Relaxed surfaces of Al3IrGe2Re2 (P4mm)

Miller indices refer to the conventional cell with roughly a = 3.2 Å, c = 11.1 Å. A slab's termination, or an adsorbate's site, needn't be the most stable one. Unless it was free, the lattice is the bulk crystal's, which may come from another functional.

A (001) slab (3 Al, 2 Ge, 1 Ir and 2 Re atoms, net moment 0.3 μB), relaxed in r2SCAN with the first 4 atoms held:
8
Lattice="3.2045 0 0 0 3.2045 0 0 0 24.0885" pbc="T T F"
Ge 1.602 1.602 10.021
Al 0 0 11.42
Re 1.602 1.602 12.649
Al 0 0 14.045
Ge 1.602 1.602 7.272
Re 0 0 8.686
Ir 1.602 1.602 15.66
Al 0 0 16.786

A (110) slab (15 Al, 10 Ge, 5 Ir and 10 Re atoms, net moment 4.3 μB), relaxed in r2SCAN:
40
Lattice="4.5319 0 0 0 11.0417 0 0 0 23.5837" pbc="T T F"
Ge 0 4.114 7.123
Al 2.266 2.645 7.235
Ge 0 6.871 7.154
Al 2.266 8.283 7.175
Al 2.266 11.029 7.297
Re 2.266 5.433 7.388
Re 0 9.626 7.357
Ir 0 1.31 7.526
Al 0 2.718 9.51
Ge 2.266 4.131 9.521
Re 0 5.436 9.514
Ge 2.266 6.864 9.479
Al 0 8.248 9.502
Re 2.266 9.494 9.522
Ir 2.266 1.472 9.617
Al 0 10.956 9.648
Ir 0 1.477 11.792
Al 2.266 2.713 11.792
Ge 0 4.15 11.792
Re 2.266 5.453 11.792
Ge 0 6.863 11.792
Al 2.266 8.242 11.792
Re 0 9.486 11.792
Al 2.266 10.912 11.792
Al 0 10.956 13.935
Ir 2.266 1.472 13.967
Al 0 2.718 14.074
Ge 2.266 4.131 14.063
Re 0 5.436 14.07
Ge 2.266 6.864 14.104
Al 0 8.248 14.082
Re 2.266 9.494 14.062
Ir 0 1.31 16.058
Re 2.266 5.433 16.196
Re 0 9.626 16.227
Al 2.266 2.645 16.349
Al 2.266 11.029 16.287
Ge 0 6.871 16.429
Al 2.266 8.283 16.409
Ge 0 4.114 16.46
